Relaxed point defects in Ag2In2Se3S (C2)

Each is one defect in a periodic cell, named by the atoms that it adds and removes. Nearby atoms may have rearranged, and its site needn't be the most stable one. Unless it was free, the lattice is the bulk crystal's, which may come from another functional.

Cd in place of one In atom (Ag12CdIn11S6Se18, charge -1), relaxed in r2SCAN+rVV10:
48
Lattice="-6.5161 -9.1972 0.0304 6.5161 -9.1972 -0.0304 -5.4501 0 10.6156" pbc="T T T"
Se -0.007 -1.508 0
Ag -1.975 -12.371 1.049
Ag 4.5 -9.324 1.082
Ag -1.958 -6.257 1.1
Se 2.456 -10.922 1.218
Se -4 -7.844 1.223
Se 2.468 -4.748 1.257
Cd 0.655 -15.341 1.948
In 0.636 -9.248 1.964
In 0.633 -3.073 1.975
S -1.407 -16.676 2.636
S -1.39 -4.369 2.631
S -1.375 -10.554 2.652
In -3.377 -15.403 3.345
In -3.392 -9.214 3.284
In -3.427 -3.101 3.368
Se -5.218 -10.879 4.09
Se 1.256 -7.835 4.052
Ag -0.804 -6.244 4.147
Se -5.217 -4.74 4.126
Ag -0.756 -12.377 4.22
Ag -7.271 -9.267 4.233
Se -2.749 -13.794 5.302
Se -2.75 -7.663 5.286
Se -2.717 -1.51 5.302
Ag -4.732 -12.388 6.393
Ag 1.817 -9.318 6.371
Ag -4.696 -6.191 6.375
Se -0.251 -10.896 6.539
Se -0.277 -4.781 6.496
Se -6.752 -7.803 6.566
In -2.086 -15.344 7.274
In -2.077 -9.203 7.257
In -2.08 -3.091 7.253
S -4.109 -16.648 7.935
S -4.097 -10.518 7.924
S -4.077 -4.397 8
In -6.105 -9.217 8.644
In -6.107 -15.313 8.66
In -6.099 -3.087 8.661
Se -7.953 -10.877 9.365
Se -1.403 -7.835 9.351
Se -7.94 -4.752 9.395
Ag -3.51 -12.37 9.471
Ag -9.992 -9.26 9.562
Ag -3.439 -6.226 9.567
Se -5.464 -13.745 10.563
Se -5.431 -7.662 10.611

Cd in place of one In atom (Ag12CdIn11S6Se18, charge +1), loosely relaxed in r2SCAN+rVV10:
48
Lattice="-6.5161 -9.1972 0.0304 6.5161 -9.1972 -0.0304 -5.4501 0 10.6156" pbc="T T T"
Se 0.039 -1.442 0
Ag -2.065 -12.364 1.034
Ag 4.402 -9.474 1.084
Ag -1.743 -6.26 1.113
Se 2.355 -11.043 1.204
Se 2.468 -4.812 1.235
Cd -0.164 -15.257 1.614
In 0.815 -2.969 1.943
In 0.653 -9.268 1.978
Se -4.058 -7.002 2.028
S -1.511 -10.428 2.501
S -1.205 -4.292 2.56
S -1.573 -16.872 2.747
In -3.311 -3.217 3.257
In -3.495 -15.455 3.358
In -3.333 -9.08 3.576
Se -4.845 -5.373 3.696
Se -5.171 -10.803 4.108
Se 1.191 -7.894 4.1
Ag -0.722 -6.145 4.093
Ag -1.268 -11.946 4.382
Ag -7.346 -9.407 4.412
Se -2.698 -13.875 5.278
Se -2.878 -1.633 5.261
Se -2.477 -7.637 5.511
Ag -4.615 -12.37 6.342
Ag 1.823 -9.241 6.414
Ag -4.597 -6.316 6.38
Se -0.218 -4.696 6.403
Se -0.165 -10.945 6.603
Se -6.712 -7.834 6.556
In -2.07 -3.111 7.237
In -2.006 -15.359 7.292
In -1.991 -9.292 7.428
S -4.077 -10.538 7.936
S -4.062 -4.461 7.923
S -4.09 -16.556 7.96
In -6.176 -15.279 8.538
In -6.099 -9.248 8.64
In -6.024 -3.154 8.733
Ag -10.114 -9.414 9.184
Se -8.004 -10.852 9.346
Ag -3.362 -12.396 9.393
Se -1.334 -7.825 9.447
Se -7.877 -4.807 9.434
Ag -3.415 -6.263 9.506
Se -5.543 -13.572 10.355
Se -5.377 -7.707 10.6
